Relaxed surfaces of LaPd3O4 (Pm-3n)

Miller indices refer to the conventional cell with roughly a = 6.0 Å. A slab's termination, or an adsorbate's site, needn't be the most stable one. Unless it was free, the lattice is the bulk crystal's, which may come from another functional.

A (211) slab (8 La, 32 O and 24 Pd atoms), relaxed in RPBE:
64
Lattice="8.5062 0 0 0 10.418 0 0 0 25.4621" pbc="T T F"
O 2.168 4.379 8.054
O 6.338 9.588 8.054
Pd 7.58 0.71 8.534
Pd 0.926 5.919 8.534
O 0.028 2.485 9.101
Pd 2.109 2.603 9.083
O 4.22 2.586 9.085
La 4.115 5.164 9.09
O 8.478 7.694 9.101
O 4.286 7.795 9.085
Pd 6.397 7.812 9.083
La 4.392 10.373 9.09
Pd 7.449 4.234 9.506
Pd 1.057 9.443 9.506
O 2.117 0.773 10.165
O 6.389 5.982 10.165
O 6.324 0.879 10.393
O 2.182 6.088 10.393
Pd 5.291 2.626 10.887
Pd 3.215 7.835 10.887
La 0.035 1.714 11.435
O 4.237 4.361 11.441
La 8.471 6.923 11.435
O 4.27 9.57 11.441
Pd 2.132 4.332 11.6
Pd 6.375 9.541 11.6
O 0.057 4.325 11.665
O 8.449 9.534 11.665
Pd 3.217 0.857 12.041
Pd 5.289 6.066 12.041
O 2.137 2.549 12.749
O 6.39 2.66 12.713
O 6.369 7.758 12.749
O 2.116 7.869 12.713
Pd 7.47 4.352 13.422
Pd 1.036 9.561 13.422
O 4.31 0.884 13.797
O 4.196 6.093 13.797
Pd 6.385 0.877 13.862
Pd 2.122 6.086 13.862
O 8.49 0.848 14.022
La 4.288 3.495 14.027
O 0.017 6.057 14.022
La 4.218 8.704 14.027
Pd 1.038 2.583 14.575
Pd 7.468 7.792 14.575
O 2.071 4.33 15.069
O 6.435 9.539 15.069
O 6.371 4.436 15.297
O 2.136 9.645 15.297
Pd 3.196 0.975 15.957
Pd 5.31 6.184 15.957
La 8.368 0.045 16.372
Pd 6.362 2.606 16.379
O 8.473 2.623 16.378
O 4.281 2.724 16.361
La 0.138 5.254 16.372
O 0.033 7.832 16.378
Pd 2.144 7.815 16.379
O 4.225 7.933 16.361
Pd 3.327 4.499 16.928
Pd 5.179 9.708 16.928
O 6.422 0.83 17.408
O 2.085 6.039 17.408

A (211) slab with CO added as an adsorbate (1 C, 8 La, 33 O and 24 Pd atoms), relaxed in RPBE with the first 34 atoms held:
66
Lattice="8.5062 0 0 0 10.418 0 0 0 25.4621" pbc="T T F"
O 2.168 4.379 6.804
O 6.338 9.588 6.804
Pd 7.58 0.71 7.284
Pd 0.926 5.919 7.284
Pd 2.109 2.603 7.833
O 4.22 2.586 7.835
La 4.115 5.164 7.84
O 4.286 7.795 7.835
Pd 6.397 7.812 7.833
La 4.392 10.373 7.84
O 0.028 2.485 7.851
O 8.478 7.694 7.851
Pd 7.449 4.234 8.256
Pd 1.057 9.443 8.256
O 2.117 0.773 8.915
O 6.389 5.982 8.915
O 6.324 0.879 9.143
O 2.182 6.088 9.143
Pd 5.291 2.626 9.637
Pd 3.215 7.835 9.637
La 0.035 1.714 10.185
O 4.237 4.361 10.191
La 8.471 6.923 10.185
O 4.27 9.57 10.191
O 0.057 4.325 10.415
Pd 2.132 4.332 10.35
Pd 6.375 9.541 10.35
O 8.449 9.534 10.415
Pd 3.217 0.857 10.791
Pd 5.289 6.066 10.791
O 2.137 2.549 11.499
O 6.39 2.66 11.463
O 6.369 7.758 11.499
O 2.116 7.869 11.463
Pd 7.47 4.357 12.167
Pd 1.025 9.556 12.172
O 4.19 6.101 12.54
O 4.292 0.899 12.563
Pd 6.377 0.877 12.64
Pd 2.116 6.09 12.609
O 8.475 0.844 12.783
La 4.301 3.528 12.753
O 0.012 6.06 12.773
La 4.229 8.704 12.767
Pd 1.033 2.586 13.316
Pd 7.471 7.778 13.335
O 2.072 4.327 13.807
O 6.467 9.51 13.874
O 2.114 9.618 14.034
O 6.392 4.456 14.052
Pd 5.327 6.191 14.712
Pd 3.225 0.959 14.786
La 8.398 0.042 15.136
Pd 6.384 2.635 15.133
O 8.487 2.635 15.123
O 4.322 2.782 15.086
La 0.141 5.239 15.132
O 0.035 7.808 15.127
Pd 2.133 7.785 15.099
O 4.219 7.925 15.097
Pd 3.358 4.533 15.663
Pd 5.142 9.741 15.714
O 6.466 0.857 16.129
O 2.094 6.034 16.153
C 3.545 0.122 16.594
O 2.942 0.115 17.608

A (211) slab with CO added as an adsorbate (1 C, 8 La, 33 O and 24 Pd atoms), relaxed in RPBE with the first 34 atoms held:
66
Lattice="8.5062 0 0 0 10.418 0 0 0 25.4621" pbc="T T F"
O 2.168 4.379 6.804
O 6.338 9.588 6.804
Pd 7.58 0.71 7.284
Pd 0.926 5.919 7.284
Pd 2.109 2.603 7.833
O 4.22 2.586 7.835
La 4.115 5.164 7.84
O 4.286 7.795 7.835
Pd 6.397 7.812 7.833
La 4.392 10.373 7.84
O 0.028 2.485 7.851
O 8.478 7.694 7.851
Pd 7.449 4.234 8.256
Pd 1.057 9.443 8.256
O 2.117 0.773 8.915
O 6.389 5.982 8.915
O 6.324 0.879 9.143
O 2.182 6.088 9.143
Pd 5.291 2.626 9.637
Pd 3.215 7.835 9.637
La 0.035 1.714 10.185
O 4.237 4.361 10.191
La 8.471 6.923 10.185
O 4.27 9.57 10.191
O 0.057 4.325 10.415
Pd 2.132 4.332 10.35
Pd 6.375 9.541 10.35
O 8.449 9.534 10.415
Pd 3.217 0.857 10.791
Pd 5.289 6.066 10.791
O 2.137 2.549 11.499
O 6.39 2.66 11.463
O 6.369 7.758 11.499
O 2.116 7.869 11.463
Pd 7.471 4.35 12.166
Pd 1.034 9.566 12.173
O 4.318 0.881 12.534
Pd 6.395 0.885 12.607
Pd 2.141 6.094 12.642
O 4.205 6.095 12.572
La 4.288 3.469 12.724
O 8.499 0.873 12.776
O 0.022 6.055 12.771
La 4.219 8.727 12.778
Pd 7.465 7.802 13.307
Pd 1.053 2.574 13.371
O 6.438 9.547 13.793
O 2.115 4.334 13.937
O 6.335 4.432 14.023
O 2.103 9.633 14.065
Pd 3.14 0.942 14.72
Pd 5.291 6.22 14.665
La 8.323 0.041 15.129
Pd 6.325 2.6 15.117
O 8.431 2.625 15.142
O 4.215 2.694 15.071
La 0.021 5.268 15.099
Pd 2.102 7.813 15.137
O 8.505 7.852 15.124
O 4.176 7.953 15.112
Pd 3.206 4.445 15.741
Pd 5.11 9.729 15.694
O 6.374 0.839 16.165
O 1.939 6.035 16.166
C 4.15 4.661 17.352
O 4.671 4.802 18.369
